Relaxed surfaces of SrY4Si3O13 (P-3)

Miller indices refer to the conventional cell with roughly a = 9.4 Å, c = 6.9 Å. A slab's termination, or an adsorbate's site, needn't be the most stable one. Unless it was free, the lattice is the bulk crystal's, which may come from another functional.

A (0001) slab (52 O, 12 Si, 4 Sr and 16 Y atoms), relaxed in r2SCAN:
84
Lattice="9.363 0 0 -4.6815 8.1086 0 0 0 29.1547" pbc="T T F"
Sr 4.681 2.703 7.798
O 6.573 0.971 8.173
O 2.236 1.931 8.173
O 5.236 5.207 8.173
O 0 0 9.352
Si 5.861 0.213 9.424
Si 1.936 2.926 9.424
O 0.501 3.685 9.379
Si 6.248 4.969 9.424
O -1.741 5.832 9.379
O 1.24 6.7 9.379
Y 2.185 0.007 9.529
Y 8.265 1.889 9.529
Y 3.595 6.213 9.529
O 4.376 0.875 9.615
O 6.417 3.352 9.615
O 3.251 3.881 9.615
O 6.718 0.726 10.73
O 1.951 1.927 10.73
O 5.375 5.455 10.73
Y 0 5.406 10.809
Y 4.681 2.703 11.208
O -0.696 2.529 11.622
O 2.839 6.241 11.622
O -2.143 7.447 11.622
O 1.329 4.272 12.525
O -1.646 4.821 12.525
O 0.317 7.124 12.525
O 3.715 1.393 12.771
O 6.299 2.52 12.771
Si -1.608 3.215 12.779
O 4.031 4.195 12.771
Si 2.701 5.108 12.779
Si -1.093 7.894 12.779
Y 7.162 0.053 12.869
Y 1.147 1.88 12.869
Y 5.736 6.176 12.869
O 0 0 12.993
O -0.799 2.85 14.155
O 2.613 5.992 14.155
O -1.814 7.376 14.155
Sr 0 5.406 14.47
Sr 4.681 2.703 14.685
O 6.495 0.733 14.999
O 2.068 2.117 14.999
O 5.481 5.259 14.999
O 0 0 16.162
Y -1.054 1.933 16.285
Y 3.535 6.229 16.285
Y -2.48 8.055 16.285
Si 5.774 0.215 16.376
Si 1.98 3.001 16.376
O 0.651 3.914 16.384
Si 6.29 4.893 16.376
O -1.617 5.588 16.384
O 0.967 6.715 16.384
O 4.364 0.985 16.63
O 6.328 3.287 16.63
O 3.352 3.836 16.63
O 6.825 0.662 17.533
O 1.842 1.867 17.533
O 5.378 5.58 17.533
Y 0 5.406 17.947
Y 4.681 2.703 18.345
O -0.693 2.654 18.425
O 2.73 6.181 18.425
O -2.037 7.382 18.425
O 1.43 4.227 19.539
O -1.735 4.756 19.539
O 0.305 7.233 19.539
Y 1.087 1.895 19.626
Y -3.583 6.22 19.626
Y 2.497 8.102 19.626
Si -1.566 3.14 19.731
Si 2.746 5.182 19.731
Si -1.179 7.895 19.731
O 0 0 19.803
O 3.442 1.408 19.776
O 6.422 2.277 19.776
O 4.18 4.423 19.776
O -0.554 2.902 20.982
O 2.446 6.178 20.982
O -1.891 7.138 20.982
Sr 0 5.406 21.357

A (0001) slab (52 O, 12 Si, 4 Sr and 16 Y atoms), relaxed in r2SCAN:
84
Lattice="9.363 0 0 -4.6815 8.1086 0 0 0 30.1112" pbc="T T F"
Sr 0 5.406 7.919
O -1.789 3.777 8.276
O 2.305 4.671 8.276
O -0.516 7.77 8.276
O 6.699 0.718 9.107
O 1.954 1.948 9.107
O 5.392 5.443 9.107
Si 5.285 0.007 9.403
Si 2.045 3.528 9.403
Si 6.714 4.574 9.403
Y -0.975 2.01 9.707
Y 3.428 6.259 9.707
Y -2.453 7.948 9.707
O 0 0 9.903
O 0.513 3.849 9.976
O -1.604 5.739 9.976
O 1.091 6.628 9.976
O 4.392 0.755 10.567
O 6.513 3.426 10.567
O 3.139 3.927 10.567
Y 0 5.406 11.423
Y 4.681 2.703 11.479
O -0.662 2.396 12.04
O 2.938 6.337 12.04
O -2.275 7.484 12.04
Si -1.652 3.087 13.143
O 1.464 4.248 13.067
O -1.734 4.717 13.067
Si 2.834 5.135 13.143
O 0.27 7.252 13.067
Si -1.182 7.996 13.143
O 3.451 1.519 13.162
O 6.322 2.229 13.162
O 4.272 4.361 13.162
Y 7.192 0.001 13.457
Y 1.086 1.88 13.457
Y 5.766 6.228 13.457
O 0 0 13.597
O -0.833 2.754 14.555
O 2.713 6.01 14.555
O -1.88 7.453 14.555
Sr 0 5.406 15.015
Sr 4.681 2.703 15.097
O 6.562 0.656 15.557
O 1.968 2.098 15.557
O 5.514 5.355 15.557
O 0 0 16.514
Y -1.085 1.88 16.654
Y 3.595 6.229 16.654
Y -2.511 8.108 16.654
O 0.41 3.748 16.949
O -1.641 5.88 16.949
O 1.231 6.589 16.949
Si 5.864 0.113 16.969
O 4.411 0.856 17.044
Si 1.848 2.974 16.969
O 6.416 3.392 17.044
O 3.218 3.86 17.044
Si 6.333 5.022 16.969
O 6.957 0.624 18.072
O 1.744 1.771 18.072
O 5.344 5.713 18.072
Y 0 5.406 18.632
Y 4.681 2.703 18.688
O 1.542 4.181 19.544
O -1.831 4.682 19.544
O 0.289 7.353 19.544
O 3.59 1.48 20.135
O 6.286 2.369 20.135
O 4.168 4.259 20.135
O 0 0 20.208
Y 7.135 0.161 20.404
Y 1.253 1.849 20.404
Y 5.656 6.099 20.404
Si -2.033 3.535 20.709
Si 2.637 4.581 20.709
Si -0.604 8.101 20.709
O -0.71 2.666 21.004
O 2.728 6.161 21.004
O -2.018 7.391 21.004
O 5.197 0.339 21.836
O 2.376 3.438 21.836
O 6.471 4.332 21.836
Sr 4.681 2.703 22.192
